Relaxed surfaces of Ba2ZnP2 (Ibam)

Miller indices refer to the conventional cell with roughly a = 13.1 Å, b = 6.7 Å, c = 6.4 Å. A slab's termination, or an adsorbate's site, needn't be the most stable one. Unless it was free, the lattice is the bulk crystal's, which may come from another functional.

A (100) slab (8 Ba, 8 P and 4 Zn atoms), relaxed in r2SCAN:
20
Lattice="6.4002 0 0 0 6.7848 0 0 0 26.0959" pbc="T T F"
Ba 3.2 1.415 7.93
Ba 0 5.37 7.93
P 0 2.019 8.408
P 3.2 4.766 8.408
Zn 1.6 3.392 9.781
Zn 4.8 3.392 9.781
P 3.2 2.042 11.128
P 0 4.743 11.128
Ba 0 1.288 11.591
Ba 3.2 5.497 11.591
Ba 3.2 2.104 14.505
Ba 0 4.681 14.505
P 0 1.351 14.968
P 3.2 5.434 14.968
Zn 1.6 0 16.315
Zn 4.8 0 16.315
P 3.2 1.373 17.688
P 0 5.412 17.688
Ba 0 1.978 18.166
Ba 3.2 4.807 18.166

A (110) slab (12 Ba, 12 P and 6 Zn atoms), relaxed in r2SCAN:
30
Lattice="6.4002 0 0 3.2001 7.4262 0 0 0 33.2528" pbc="T T F"
Ba 6.4 0.584 8.121
P 3.2 0.546 8.841
Ba 6.4 4.886 9.635
P 3.2 5.633 10.091
Zn 4.833 7.415 10.687
Zn 7.967 7.415 10.687
P 6.4 1.859 11.11
Ba 3.2 2.646 11.421
P 6.4 6.764 12.471
Ba 3.2 6.698 13.34
Ba 6.4 3.743 13.931
P 3.2 3.697 14.788
Ba 3.2 0.515 15.602
P 6.4 1.251 16.079
Zn 1.606 3.099 16.626
Zn 4.794 3.099 16.626
P 6.4 4.947 17.174
Ba 3.2 5.684 17.651
P 3.2 2.501 18.465
Ba 6.4 2.456 19.322
Ba 6.4 6.927 19.912
P 3.2 6.861 20.782
Ba 3.2 3.553 21.831
P 6.4 4.34 22.143
Zn 4.767 6.21 22.566
Zn 8.033 6.21 22.566
P 3.2 0.565 23.162
Ba 6.4 1.313 23.618
P 3.2 5.653 24.412
Ba 6.4 5.615 25.132

A (101) slab (12 Ba, 12 P and 6 Zn atoms), relaxed in r2SCAN:
30
Lattice="6.7848 0 0 -3.3924 7.3404 0 0 0 31.8725" pbc="T T F"
P 1.718 2.619 7.962
Ba 5.144 2.879 8.156
Zn 1.483 0.448 8.293
Ba 1.538 5.685 9.301
P -1.933 5.886 9.511
P 5.387 1.226 10.841
Ba 2.11 1.758 11.109
Zn 3.416 6.723 11.6
Ba -1.285 4.277 12.257
P 2.083 4.743 12.411
P -2.045 7.181 13.657
Ba 4.693 0.276 13.866
Zn 3.394 5.255 14.477
Ba 1.318 2.9 15.154
P 4.724 3.317 15.34
P 2.061 5.783 16.533
Ba -1.318 6.2 16.718
Zn 3.391 3.845 17.396
Ba 5.484 1.484 18.007
P 2.045 1.919 18.215
P 4.702 4.357 19.461
Ba 1.285 4.824 19.615
Zn 3.368 2.377 20.272
Ba 1.283 0.002 20.763
P 4.79 0.534 21.032
P 1.933 3.214 22.362
Ba -1.538 3.415 22.572
Zn 1.91 1.312 23.58
Ba 1.641 6.221 23.717
P -1.718 6.482 23.91

A (010) slab (16 Ba, 16 P and 8 Zn atoms), relaxed in r2SCAN:
40
Lattice="6.4002 0 0 0 13.2122 0 0 0 29.3697" pbc="T T F"
Zn 4.8 0 8.623
Ba 6.286 4.822 9.17
Ba 3.314 8.391 9.17
P 6.169 1.584 9.3
P 3.432 11.628 9.3
P 3.186 5.233 9.979
P 0.014 7.98 9.979
Ba 2.873 1.965 10.056
Ba 0.327 11.248 10.056
Zn 1.6 6.606 11.251
Zn 4.8 6.606 11.33
Ba 6.268 1.863 12.617
P 6.397 5.201 12.618
P 3.203 8.011 12.618
Ba 3.332 11.349 12.617
P 3.163 1.388 13.341
P 0.037 11.824 13.341
Ba 3.16 4.778 13.382
Ba 0.04 8.434 13.382
Zn 1.6 0 14.628
Zn 4.8 0 14.742
P 6.363 1.388 16.028
Ba 6.36 4.778 15.988
Ba 3.24 8.434 15.988
P 3.237 11.824 16.028
Ba 3.068 1.863 16.753
P 3.197 5.201 16.752
P 0.003 8.011 16.752
Ba 0.132 11.349 16.753
Zn 1.6 6.606 18.039
Zn 4.8 6.606 18.118
Ba 6.073 1.965 19.313
Ba 3.527 11.248 19.313
P 6.386 5.233 19.391
P 3.214 7.98 19.391
P 2.969 1.584 20.069
P 0.232 11.628 20.069
Ba 3.086 4.822 20.199
Ba 0.114 8.391 20.199
Zn 1.6 0 20.747
